Relaxed structures from a DFT study of the bcc Mo(110) / fcc Ir(111) junction

They can include metastable forms and reference structures, such as a clean host or a free molecule. Learned potentials proposed many of the starting structures, and made any amorphous part.

The stack (Ir75Mo70), relaxed in r2SCAN under constraints:
145
Lattice="8.1712 0 0 1.4377 11.8892 0 0 0 34" pbc="T T F"
Mo 1.51 0.425 6.5
Mo 4.531 1.274 6.5
Mo 7.552 2.123 6.5
Mo 2.402 2.972 6.5
Mo 5.423 3.822 6.5
Mo 8.444 4.671 6.5
Mo 3.294 5.52 6.5
Mo 6.315 6.369 6.5
Mo 1.165 7.218 6.5
Mo 4.186 8.068 6.5
Mo 7.207 8.917 6.5
Mo 2.056 9.766 6.5
Mo 5.077 10.615 6.5
Mo 8.098 11.465 6.5
Mo 0 0 8.74
Mo 3.021 0.849 8.74
Mo 6.042 1.698 8.74
Mo 0.892 2.548 8.74
Mo 3.913 3.397 8.74
Mo 6.934 4.246 8.74
Mo 1.783 5.095 8.74
Mo 4.804 5.945 8.74
Mo 7.825 6.794 8.74
Mo 2.675 7.643 8.74
Mo 5.696 8.492 8.74
Mo 8.717 9.341 8.74
Mo 3.567 10.191 8.74
Mo 6.588 11.04 8.74
Mo 1.51 0.413 10.978
Mo 4.53 1.286 10.986
Mo 7.564 2.122 10.964
Mo 2.416 2.961 10.984
Mo 5.418 3.838 10.994
Mo 8.434 4.652 10.97
Mo 3.298 5.522 10.989
Mo 6.325 6.373 10.961
Mo 1.159 7.211 10.97
Mo 4.185 8.074 11
Mo 7.21 8.937 10.974
Mo 2.056 9.75 10.99
Mo 5.065 10.632 10.991
Mo 8.083 11.466 10.968
Mo 5.758 8.538 13.15
Mo 3.006 0.864 13.231
Mo 6.058 1.732 13.189
Mo 0.911 2.484 13.24
Mo 3.932 3.419 13.244
Mo 6.938 4.261 13.219
Mo 1.753 5.039 13.161
Mo 4.859 6.001 13.23
Mo 7.827 6.794 13.224
Mo 2.636 7.599 13.226
Mo 8.713 9.328 13.24
Mo 9.57 11.854 13.163
Mo 3.54 10.182 13.271
Mo 6.561 11.094 13.253
Ir 3.217 5.491 15.208
Ir 4.292 8.137 15.208
Ir 1.312 0.222 15.379
Ir 4.675 1.394 15.417
Mo 8.528 4.564 15.405
Mo 8.197 11.513 15.422
Mo 7.573 2.19 15.46
Mo 2.512 2.871 15.521
Mo 5.484 3.944 15.517
Mo 6.383 6.403 15.533
Mo 1.1 7.087 15.504
Mo 7.114 9.038 15.487
Mo 4.972 10.733 15.503
Mo 1.885 9.511 15.553
Ir 2.9 0.769 17.527
Ir 8.191 0.727 17.665
Ir 1.365 3.097 17.716
Ir 4.232 3.06 17.657
Mo 4.213 7.815 17.698
Ir 8.365 10.173 17.693
Ir 3.001 10.288 17.724
Mo 5.576 0.69 17.782
Mo 6.941 3.19 17.837
Ir 2.834 5.522 17.807
Ir 5.528 5.478 17.78
Ir 8.287 5.529 17.78
Ir 6.943 7.842 17.792
Ir 1.581 7.919 17.845
Mo 5.723 10.238 17.853
Ir 1.484 1.52 19.947
Ir 4.209 1.519 19.93
Ir 6.917 1.543 19.936
Ir 2.845 3.89 19.947
Ir 5.602 8.649 19.949
Ir 5.568 3.902 19.991
Ir 8.284 3.92 19.999
Ir 1.502 6.277 20.01
Ir 4.218 6.297 19.973
Ir 6.946 6.281 20.032
Ir 2.945 8.716 19.969
Ir 8.352 8.655 20.018
Ir 1.571 11.049 19.985
Ir 4.3 11.064 19.968
Ir 7.014 11.057 19.987
Ir 2.833 2.327 22.206
Ir 5.559 2.321 22.201
Ir 8.309 2.338 22.206
Ir 1.515 4.713 22.228
Ir 4.198 4.691 22.233
Ir 6.929 4.693 22.221
Ir 2.872 7.094 22.211
Ir 5.583 7.063 22.23
Ir 8.314 7.085 22.212
Ir 1.52 9.476 22.218
Ir 4.263 9.475 22.198
Ir 6.983 9.454 22.241
Ir 5.641 11.847 22.202
Ir 8.369 11.84 22.23
Ir 2.893 11.85 22.216
Ir 0.105 0.746 24.401
Ir 2.829 0.746 24.401
Ir 5.553 0.746 24.401
Ir 1.482 3.124 24.401
Ir 4.206 3.124 24.401
Ir 6.93 3.124 24.401
Ir 2.859 5.502 24.401
Ir 5.583 5.502 24.401
Ir 8.307 5.502 24.401
Ir 1.512 7.88 24.401
Ir 4.236 7.88 24.401
Ir 6.96 7.88 24.401
Ir 2.889 10.258 24.401
Ir 5.613 10.258 24.401
Ir 8.337 10.258 24.401
Ir 1.47 1.542 26.614
Ir 4.193 1.542 26.614
Ir 6.917 1.542 26.614
Ir 2.847 3.92 26.614
Ir 5.57 3.92 26.614
Ir 8.294 3.92 26.614
Ir 1.5 6.298 26.614
Ir 4.224 6.298 26.614
Ir 6.947 6.298 26.614
Ir 2.877 8.676 26.614
Ir 5.601 8.676 26.614
Ir 8.324 8.676 26.614
Ir 1.53 11.054 26.614
Ir 4.254 11.054 26.614
Ir 6.978 11.054 26.614

The stack (Ir75Mo70), relaxed in r2SCAN under constraints:
145
Lattice="8.1712 0 0 1.4377 11.8892 0 0 0 34" pbc="T T F"
Mo 1.51 0.425 6.5
Mo 4.531 1.274 6.5
Mo 7.552 2.123 6.5
Mo 2.402 2.972 6.5
Mo 5.423 3.822 6.5
Mo 8.444 4.671 6.5
Mo 3.294 5.52 6.5
Mo 6.315 6.369 6.5
Mo 1.165 7.218 6.5
Mo 4.186 8.068 6.5
Mo 7.207 8.917 6.5
Mo 2.056 9.766 6.5
Mo 5.077 10.615 6.5
Mo 8.098 11.465 6.5
Mo 0 0 8.74
Mo 3.021 0.849 8.74
Mo 6.042 1.698 8.74
Mo 0.892 2.548 8.74
Mo 3.913 3.397 8.74
Mo 6.934 4.246 8.74
Mo 1.783 5.095 8.74
Mo 4.804 5.945 8.74
Mo 7.825 6.794 8.74
Mo 2.675 7.643 8.74
Mo 5.696 8.492 8.74
Mo 8.717 9.341 8.74
Mo 3.567 10.191 8.74
Mo 6.588 11.04 8.74
Mo 1.518 0.426 10.988
Mo 4.528 1.282 10.974
Mo 7.549 2.122 10.983
Mo 2.407 2.966 10.979
Mo 5.434 3.826 10.981
Mo 8.437 4.663 10.985
Mo 3.278 5.512 10.958
Mo 6.314 6.37 10.984
Mo 1.175 7.23 10.969
Mo 4.183 8.07 10.972
Mo 7.203 8.924 10.981
Mo 2.057 9.779 10.997
Mo 5.076 10.617 10.975
Mo 8.1 11.467 10.992
Mo 3.045 0.833 13.231
Mo 6.044 1.721 13.223
Mo 0.88 2.539 13.215
Mo 3.921 3.42 13.209
Mo 6.929 4.248 13.248
Mo 1.73 5.075 13.218
Mo 4.726 5.951 13.184
Mo 7.853 6.808 13.154
Mo 2.657 7.617 13.218
Mo 5.686 8.506 13.218
Mo 8.692 9.354 13.241
Mo 3.576 10.163 13.229
Mo 6.577 11.065 13.202
Mo 0.004 0.019 13.255
Ir 6.35 6.385 15.138
Ir 2.471 2.779 15.299
Ir 7.613 2.147 15.433
Mo 2.163 9.71 15.409
Ir 8.098 11.334 15.449
Mo 1.569 0.299 15.469
Mo 4.855 1.422 15.509
Mo 5.245 3.995 15.479
Mo 2.966 5.467 15.479
Mo 1.021 7.297 15.494
Mo 4.125 7.976 15.502
Mo 5.173 10.68 15.459
Mo 8.356 4.643 15.614
Mo 7.115 8.914 15.562
Ir 6.507 0.972 17.695
Ir 1.166 5.788 17.718
Ir 6.552 5.758 17.709
Ir 2.482 8.084 17.672
Ir 3.769 10.496 17.684
Ir 6.61 10.527 17.721
Mo 3.675 0.983 17.76
Mo 0.99 1.153 17.811
Ir 7.842 3.405 17.805
Ir 2.441 3.454 17.828
Mo 3.944 5.756 17.815
Ir 5.266 8.134 17.756
Ir 8.004 8.083 17.816
Mo 9.293 10.508 17.755
Ir 5.13 3.34 17.867
Ir 2.465 11.343 19.914
Ir 5.209 11.321 19.92
Ir 2.418 1.797 19.96
Ir 5.118 1.759 19.99
Ir 7.858 1.794 20.029
Ir 1.08 4.176 20.017
Ir 3.809 4.201 20.004
Ir 6.534 4.177 19.996
Ir 7.933 6.545 20.003
Ir 2.503 6.563 19.985
Ir 5.209 6.591 19.978
Ir 1.138 8.965 19.967
Ir 3.864 8.958 19.971
Ir 6.578 8.959 20.012
Ir 7.938 11.322 19.981
Ir 2.439 0.229 22.217
Ir 5.13 0.214 22.221
Ir 7.879 0.215 22.209
Ir 1.066 2.601 22.234
Ir 3.819 2.586 22.246
Ir 6.521 2.616 22.244
Ir 2.46 4.975 22.217
Ir 5.18 4.982 22.222
Ir 7.904 4.973 22.225
Ir 1.104 7.338 22.246
Ir 3.843 7.356 22.205
Ir 6.581 7.369 22.227
Ir 2.491 9.716 22.212
Ir 5.205 9.716 22.224
Ir 7.956 9.738 22.212
Ir 1.066 1.016 24.409
Ir 3.79 1.016 24.409
Ir 6.514 1.016 24.409
Ir 2.443 3.394 24.409
Ir 5.167 3.394 24.409
Ir 7.891 3.394 24.409
Ir 1.096 5.772 24.409
Ir 3.82 5.772 24.409
Ir 6.544 5.772 24.409
Ir 2.473 8.15 24.409
Ir 5.197 8.15 24.409
Ir 7.921 8.15 24.409
Ir 3.85 10.528 24.409
Ir 6.574 10.528 24.409
Ir 9.298 10.528 24.409
Ir 2.431 1.812 26.622
Ir 5.154 1.812 26.622
Ir 7.878 1.812 26.622
Ir 1.084 4.19 26.622
Ir 3.808 4.19 26.622
Ir 6.531 4.19 26.622
Ir 2.461 6.568 26.622
Ir 5.185 6.568 26.622
Ir 7.908 6.568 26.622
Ir 1.114 8.946 26.622
Ir 3.838 8.946 26.622
Ir 6.562 8.946 26.622
Ir 2.491 11.323 26.622
Ir 5.215 11.323 26.622
Ir 7.939 11.323 26.622

The stack (Ir75Mo70), relaxed in r2SCAN under constraints:
145
Lattice="8.1712 0 0 1.4377 11.8892 0 0 0 34" pbc="T T F"
Mo 1.51 0.425 6.5
Mo 4.531 1.274 6.5
Mo 7.552 2.123 6.5
Mo 2.402 2.972 6.5
Mo 5.423 3.822 6.5
Mo 8.444 4.671 6.5
Mo 3.294 5.52 6.5
Mo 6.315 6.369 6.5
Mo 1.165 7.218 6.5
Mo 4.186 8.068 6.5
Mo 7.207 8.917 6.5
Mo 2.056 9.766 6.5
Mo 5.077 10.615 6.5
Mo 8.098 11.465 6.5
Mo 0 0 8.74
Mo 3.021 0.849 8.74
Mo 6.042 1.698 8.74
Mo 0.892 2.548 8.74
Mo 3.913 3.397 8.74
Mo 6.934 4.246 8.74
Mo 1.783 5.095 8.74
Mo 4.804 5.945 8.74
Mo 7.825 6.794 8.74
Mo 2.675 7.643 8.74
Mo 5.696 8.492 8.74
Mo 8.717 9.341 8.74
Mo 3.567 10.191 8.74
Mo 6.588 11.04 8.74
Mo 6.315 6.382 10.937
Mo 1.512 0.418 10.988
Mo 4.54 1.287 10.992
Mo 7.552 2.104 10.98
Mo 2.388 2.974 10.981
Mo 5.417 3.82 10.979
Mo 8.436 4.663 10.957
Mo 3.283 5.516 10.981
Mo 1.171 7.224 10.98
Mo 4.194 8.078 10.977
Mo 7.212 8.918 10.989
Mo 2.062 9.754 10.996
Mo 5.079 10.631 10.983
Mo 8.094 11.455 10.996
Mo 6.91 4.231 13.119
Mo 3.08 0.904 13.197
Mo 0.87 2.526 13.22
Mo 1.687 5.091 13.195
Mo 4.837 5.973 13.162
Mo 7.795 6.775 13.201
Mo 2.685 7.606 13.231
Mo 5.706 8.526 13.208
Mo 3.584 10.193 13.225
Mo 9.581 11.86 13.21
Mo 6.052 1.711 13.289
Mo 3.868 3.455 13.274
Mo 8.748 9.294 13.268
Mo 6.599 11.045 13.264
Ir 1.569 0.382 15.202
Ir 3.342 5.491 15.211
Ir 5.575 3.868 15.395
Mo 8.224 4.586 15.402
Mo 6.197 6.442 15.396
Ir 1.11 7.08 15.444
Mo 4.435 1.361 15.465
Mo 2.211 3.089 15.527
Mo 4.185 8.103 15.461
Mo 7.207 8.832 15.516
Mo 2.174 9.705 15.46
Mo 5.186 10.676 15.503
Mo 8.176 11.293 15.524
Mo 7.51 1.962 15.561
Ir 1.381 5.37 17.555
Ir 6.754 5.25 17.679
Mo 4.074 5.42 17.683
Ir 2.675 7.811 17.661
Ir 5.483 7.767 17.728
Ir 6.737 10.188 17.71
Ir 1.231 0.644 17.789
Ir 3.91 0.576 17.82
Ir 6.65 0.698 17.782
Mo 5.378 2.945 17.81
Mo 8.189 3.057 17.844
Ir 8.168 7.749 17.766
Mo 3.988 10.109 17.791
Ir 1.284 10.169 17.791
Ir 2.705 2.932 17.902
Ir 2.684 6.168 19.916
Ir 5.375 6.182 19.933
Ir 4.033 8.55 19.935
Ir 2.6 1.392 20.037
Ir 5.312 1.41 19.998
Ir 8.06 1.418 19.991
Ir 1.3 3.81 19.991
Ir 4.057 3.848 19.967
Ir 6.727 3.76 19.96
Ir 8.107 6.151 19.95
Ir 1.288 8.546 19.974
Ir 6.761 8.551 19.977
Ir 2.665 10.929 19.966
Ir 5.382 10.89 20
Ir 8.1 10.949 20.029
Ir 1.255 2.214 22.215
Ir 3.978 2.2 22.225
Ir 6.702 2.214 22.216
Ir 2.644 4.614 22.229
Ir 5.36 4.603 22.221
Ir 8.103 4.602 22.218
Ir 4.015 6.942 22.207
Ir 1.287 6.972 22.212
Ir 6.762 6.968 22.202
Ir 2.669 9.333 22.195
Ir 5.379 9.331 22.211
Ir 8.119 9.34 22.206
Ir 4.038 11.707 22.224
Ir 9.474 11.71 22.25
Ir 6.771 11.711 22.258
Ir 1.247 0.627 24.404
Ir 3.971 0.627 24.404
Ir 6.694 0.627 24.404
Ir 2.624 3.005 24.404
Ir 5.348 3.005 24.404
Ir 8.071 3.005 24.404
Ir 1.277 5.383 24.404
Ir 4.001 5.383 24.404
Ir 6.725 5.383 24.404
Ir 2.654 7.761 24.404
Ir 5.378 7.761 24.404
Ir 8.102 7.761 24.404
Ir 1.307 10.139 24.404
Ir 4.031 10.139 24.404
Ir 6.755 10.139 24.404
Ir 2.611 1.423 26.618
Ir 5.335 1.423 26.618
Ir 8.059 1.423 26.618
Ir 1.265 3.801 26.618
Ir 3.988 3.801 26.618
Ir 6.712 3.801 26.618
Ir 2.642 6.179 26.618
Ir 5.365 6.179 26.618
Ir 8.089 6.179 26.618
Ir 1.295 8.557 26.618
Ir 4.019 8.557 26.618
Ir 6.742 8.557 26.618
Ir 2.672 10.935 26.618
Ir 5.396 10.935 26.618
Ir 8.119 10.935 26.618

One of the parted halves (Ir75), relaxed in r2SCAN with the first 30 atoms held:
75
Lattice="8.1712 0 0 1.4377 11.8892 0 0 0 34" pbc="T T F"
Ir 1.247 0.627 24.404
Ir 3.971 0.627 24.404
Ir 6.694 0.627 24.404
Ir 2.624 3.005 24.404
Ir 5.348 3.005 24.404
Ir 8.071 3.005 24.404
Ir 1.277 5.383 24.404
Ir 4.001 5.383 24.404
Ir 6.725 5.383 24.404
Ir 2.654 7.761 24.404
Ir 5.378 7.761 24.404
Ir 8.102 7.761 24.404
Ir 1.307 10.139 24.404
Ir 4.031 10.139 24.404
Ir 6.755 10.139 24.404
Ir 2.611 1.423 26.618
Ir 5.335 1.423 26.618
Ir 8.059 1.423 26.618
Ir 1.265 3.801 26.618
Ir 3.988 3.801 26.618
Ir 6.712 3.801 26.618
Ir 2.642 6.179 26.618
Ir 5.365 6.179 26.618
Ir 8.089 6.179 26.618
Ir 1.295 8.557 26.618
Ir 4.019 8.557 26.618
Ir 6.742 8.557 26.618
Ir 2.672 10.935 26.618
Ir 5.396 10.935 26.618
Ir 8.119 10.935 26.618
Ir 1.261 0.617 17.831
Ir 3.985 0.616 17.831
Ir 6.709 0.616 17.831
Ir 2.636 2.993 17.83
Ir 5.36 2.992 17.83
Ir 8.084 2.993 17.831
Ir 1.292 5.371 17.831
Ir 4.016 5.37 17.831
Ir 6.74 5.371 17.831
Ir 2.668 7.749 17.83
Ir 5.39 7.749 17.83
Ir 8.114 7.748 17.83
Ir 1.32 10.127 17.83
Ir 4.045 10.128 17.83
Ir 6.769 10.127 17.83
Ir 2.625 1.413 19.993
Ir 5.349 1.413 19.993
Ir 8.072 1.413 19.993
Ir 1.278 3.791 19.993
Ir 4.002 3.791 19.992
Ir 6.725 3.791 19.992
Ir 2.654 6.169 19.993
Ir 5.379 6.17 19.993
Ir 8.102 6.169 19.992
Ir 1.308 8.547 19.992
Ir 4.031 8.547 19.992
Ir 6.755 8.546 19.992
Ir 2.684 10.925 19.991
Ir 5.409 10.924 19.993
Ir 8.132 10.924 19.992
Ir 1.262 2.209 22.204
Ir 3.986 2.209 22.204
Ir 6.71 2.21 22.204
Ir 2.639 4.587 22.203
Ir 5.363 4.587 22.204
Ir 8.087 4.587 22.204
Ir 1.292 6.966 22.203
Ir 4.016 6.965 22.203
Ir 6.74 6.965 22.204
Ir 2.67 9.343 22.203
Ir 5.393 9.343 22.203
Ir 8.117 9.343 22.204
Ir 4.046 11.721 22.203
Ir 6.77 11.721 22.204
Ir 9.494 11.72 22.203
